Relaxed structures from a DFT study of Cl on N's site in ZrN (Fm-3m)

They can include metastable forms and reference structures, such as a clean host or a free molecule. Learned potentials proposed many of the starting structures, and made any amorphous part.

A periodic cell (ClN63Zr64), relaxed in PBEsol:
128
Lattice="0 9.1045 9.1045 9.1045 0 9.1045 9.1045 9.1045 0" pbc="T T T"
Zr 0.03 0.03 0.029
Zr 4.521 4.521 0.029
Cl 2.276 2.275 2.274
N 4.553 4.552 2.275
Zr 6.837 4.57 2.275
Zr 4.571 6.837 2.275
N 6.828 6.827 2.275
Zr 9.085 6.818 2.275
Zr 6.819 9.084 2.275
N 9.103 9.103 2.275
Zr 4.521 0.029 4.521
Zr 0.03 4.521 4.521
Zr 4.521 4.521 4.521
Zr 9.134 9.134 4.521
N 4.553 2.275 4.552
Zr 6.837 2.275 4.57
N 2.276 4.552 4.552
N 6.831 4.554 4.554
Zr 2.275 6.837 4.57
N 4.555 6.83 4.554
Zr 6.828 6.827 4.585
N 9.101 6.824 4.554
Zr 11.38 6.818 4.57
N 6.825 9.1 4.554
N 11.38 9.102 4.552
Zr 6.819 11.38 4.57
N 9.103 11.38 4.552
Zr 11.38 11.38 4.795
Zr 4.571 2.275 6.836
N 6.828 2.275 6.827
Zr 9.085 2.275 6.818
Zr 2.276 4.571 6.836
N 4.555 4.554 6.83
Zr 6.828 4.585 6.827
N 9.101 4.554 6.824
Zr 11.38 4.57 6.818
N 2.276 6.828 6.827
Zr 4.586 6.827 6.827
N 6.828 6.827 6.827
Zr 9.07 6.827 6.827
N 11.38 6.827 6.827
Zr 2.276 9.084 6.818
N 4.555 9.1 6.824
Zr 6.828 9.07 6.827
N 9.101 9.1 6.83
Zr 11.38 9.084 6.836
N 13.659 9.1 6.83
Zr 4.571 11.38 6.817
N 6.828 11.38 6.827
Zr 9.085 11.38 6.836
N 9.101 13.659 6.83
N 11.38 11.379 6.91
Zr 6.819 2.275 9.084
N 9.103 2.275 9.102
Zr 9.135 4.521 9.133
N 6.825 4.554 9.1
N 11.38 4.552 9.103
Zr 2.276 6.818 9.084
N 4.555 6.825 9.1
Zr 6.828 6.827 9.07
N 9.101 6.83 9.1
Zr 11.38 6.837 9.084
N 13.66 6.83 9.1
N 2.276 9.103 9.102
Zr 4.521 9.134 9.133
N 6.83 9.1 9.1
Zr 9.13 9.129 9.129
N 11.38 9.108 9.108
Zr 13.63 9.129 9.129
N 15.93 9.1 9.1
N 4.553 11.38 9.102
Zr 6.837 11.38 9.084
N 9.109 11.38 9.108
Zr 11.38 11.38 9.07
N 13.652 11.38 9.108
Zr 9.13 13.63 9.129
Zr 13.63 13.63 9.129
N 6.831 13.659 9.1
N 11.38 13.651 9.108
N 9.101 15.929 9.1
Zr 6.819 4.57 11.379
N 9.103 4.552 11.379
Zr 11.38 4.796 11.38
Zr 4.571 6.818 11.379
N 6.828 6.827 11.379
Zr 9.085 6.837 11.38
N 11.38 6.911 11.379
N 4.553 9.103 11.379
Zr 6.837 9.084 11.379
N 9.109 9.108 11.38
Zr 11.38 9.071 11.379
N 13.652 9.108 11.379
Zr 4.796 11.38 11.38
N 6.911 11.379 11.379
Zr 9.071 11.38 11.379
N 11.38 11.38 11.379
Zr 13.689 11.38 11.379
N 15.85 11.38 11.38
Zr 17.964 11.38 11.38
N 9.109 13.651 11.379
Zr 11.38 13.689 11.379
N 13.652 13.651 11.379
N 11.38 15.849 11.38
Zr 11.38 17.964 11.379
Zr 9.13 9.13 13.63
Zr 13.63 9.129 13.63
Zr 9.13 13.63 13.63
Zr 13.63 13.63 13.63
N 9.101 6.83 13.659
N 6.831 9.1 13.659
N 11.38 9.108 13.651
N 9.109 11.38 13.651
Zr 11.38 11.38 13.688
N 13.652 11.379 13.651
N 11.38 13.651 13.651
N 15.93 13.659 13.659
N 13.659 15.929 13.659
Zr 15.933 15.932 13.689
N 11.38 11.38 15.848
N 9.101 9.1 15.929
N 13.66 13.659 15.929
Zr 15.932 13.69 15.932
Zr 13.69 15.932 15.932
N 15.932 15.932 15.932
Zr 18.175 15.932 15.932
Zr 15.932 18.174 15.932
Zr 11.38 11.379 17.963
Zr 15.933 15.932 18.174
